Relaxed structures: P63/mmc Tm(0001) on P42/mnm MgF2(100)

5 cells of Tm(0001) on 4 of MgF2(100), with [1-100] along [001]; the film is strained by +3.4% and −1.5% in the plane and −0.7% along its normal. The learned potential PET-MAD placed the film on the substrate, for up to three pairs of terminations. DFT then relaxed up to 6 Å on each side of the interface, with the rest of the substrate held and the rest of the film rigid, and the same atoms of each slab alone.

The interface (F64Mg32Tm25), relaxed in r2SCAN+rVV10:
121
Lattice="-6.0533 0 0 -3.0267 -9.1727 0 0 0 44.8" pbc="T T F"
F -6.054 -7.535 6.637
F -3.028 -7.535 6.637
F -6.054 -2.948 6.637
F -3.028 -2.948 6.637
Mg -7.567 -6.936 7.619
Mg -4.541 -6.936 7.619
Mg -4.541 -2.35 7.619
Mg -1.514 -2.35 7.619
F -6.054 -5.865 8.466
F -3.027 -5.865 8.466
F -6.054 -1.279 8.466
F -3.027 -1.279 8.466
F -7.567 -8.22 9.079
F -4.541 -8.22 9.079
F -4.541 -3.634 9.079
F -1.514 -3.634 9.079
Mg -6.054 -9.17 9.957
Mg -3.027 -9.17 9.957
Mg -6.054 -4.583 9.957
Mg -3.027 -4.583 9.957
F -7.567 -5.513 10.846
F -4.54 -5.513 10.846
F -4.54 -0.927 10.846
F -1.514 -0.927 10.846
F -6.053 -7.798 11.367
F -3.027 -7.798 11.367
F -6.053 -3.212 11.367
F -3.027 -3.212 11.367
Mg -7.567 -6.88 12.267
Mg -4.54 -6.88 12.267
Mg -4.54 -2.293 12.267
Mg -1.513 -2.293 12.267
F -6.053 -5.975 13.172
F -3.027 -5.975 13.172
F -6.053 -1.388 13.172
F -3.027 -1.388 13.172
F -7.567 -8.268 13.655
F -4.54 -8.268 13.655
F -4.54 -3.682 13.655
F -1.513 -3.682 13.655
Mg -6.053 -4.586 14.56
Mg -3.027 -4.586 14.56
Mg -3.027 0 14.56
Mg 0 0 14.56
F -7.567 -5.491 15.465
F -4.54 -5.491 15.465
F -4.54 -0.905 15.465
F -1.513 -0.905 15.465
F -6.053 -7.784 15.948
F -3.027 -7.784 15.948
F -6.053 -3.198 15.948
F -3.027 -3.198 15.948
Mg -7.567 -6.88 16.853
Mg -4.54 -6.88 16.853
Mg -4.54 -2.293 16.853
Mg -1.513 -2.293 16.853
F -6.053 -5.975 17.758
F -3.027 -5.975 17.758
F -6.053 -1.388 17.758
F -3.027 -1.388 17.758
F -7.567 -8.268 18.242
F -4.54 -8.268 18.242
F -4.54 -3.682 18.242
F -1.513 -3.682 18.242
Mg -6.053 -4.586 19.146
Mg -3.027 -4.586 19.146
Mg -3.027 0 19.146
Mg 0 0 19.146
F -7.568 -5.5 20.042
F -4.537 -5.509 20.038
F -1.515 -0.932 20.035
F -4.538 -0.922 20.058
F -6.052 -7.79 20.566
F -3.027 -7.793 20.572
F -6.045 -3.224 20.564
F -3.034 -3.219 20.566
Mg -1.517 -2.323 21.445
Mg -4.536 -6.852 21.47
Mg -7.566 -6.848 21.465
Mg -4.535 -2.3 21.485
F -6.049 -5.922 22.336
F -6.089 -1.358 22.304
F -2.989 -1.356 22.349
F -3.024 -5.921 22.359
F -7.571 -8.24 22.877
F -4.541 -8.225 22.903
F -4.536 -3.668 22.91
F -1.502 -3.675 22.918
Mg -6.04 -0.02 23.697
Mg -6.075 -9.171 23.779
Mg -6.052 -4.604 23.819
Mg -3.008 -4.573 23.862
F -4.583 -1.139 24.433
F -7.537 -5.784 24.605
F -4.537 -5.61 24.651
F -1.459 -0.695 24.817
Tm -7.559 -6.877 26.548
Tm -4.532 -1.616 26.562
Tm -4.67 -8.874 26.838
Tm -4.53 -5.159 26.809
Tm -1.563 -3.326 27.028
Tm -8.55 -8.869 29.429
Tm -5.55 -7.023 29.524
Tm -2.539 -1.518 29.529
Tm -2.482 -5.238 29.55
Tm -5.501 -3.339 29.583
Tm -4.59 -8.869 32.253
Tm -7.616 -7.035 32.253
Tm -4.59 -5.2 32.253
Tm -1.563 -3.366 32.253
Tm -4.59 -1.531 32.253
Tm -8.564 -8.873 35.13
Tm -5.537 -7.038 35.13
Tm -2.511 -5.204 35.13
Tm -5.537 -3.369 35.13
Tm -2.511 -1.534 35.13
Tm -4.596 -8.884 37.891
Tm -7.622 -7.05 37.891
Tm -4.596 -5.215 37.891
Tm -1.569 -3.381 37.891
Tm -4.596 -1.546 37.891

The strained slab of P63/mmc Tm(0001) alone (Tm25), relaxed in r2SCAN+rVV10:
25
Lattice="-6.0533 0 0 -3.0267 -9.1727 0 0 0 25.6" pbc="T T F"
Tm -4.533 -8.892 7.373
Tm -7.559 -7.058 7.37
Tm -4.533 -5.223 7.372
Tm -1.506 -3.388 7.373
Tm -4.532 -1.554 7.37
Tm -8.491 -8.9 10.058
Tm -5.465 -7.066 10.059
Tm -2.438 -5.231 10.058
Tm -5.465 -3.397 10.059
Tm -2.438 -1.562 10.059
Tm -4.514 -8.901 12.813
Tm -7.541 -7.066 12.813
Tm -4.514 -5.232 12.813
Tm -1.488 -3.397 12.813
Tm -4.514 -1.563 12.813
Tm -8.489 -8.904 15.69
Tm -5.462 -7.07 15.69
Tm -2.436 -5.235 15.69
Tm -5.462 -3.401 15.69
Tm -2.435 -1.566 15.69
Tm -4.521 -8.916 18.451
Tm -7.547 -7.081 18.451
Tm -4.52 -5.247 18.451
Tm -1.494 -3.412 18.451
Tm -4.521 -1.578 18.451
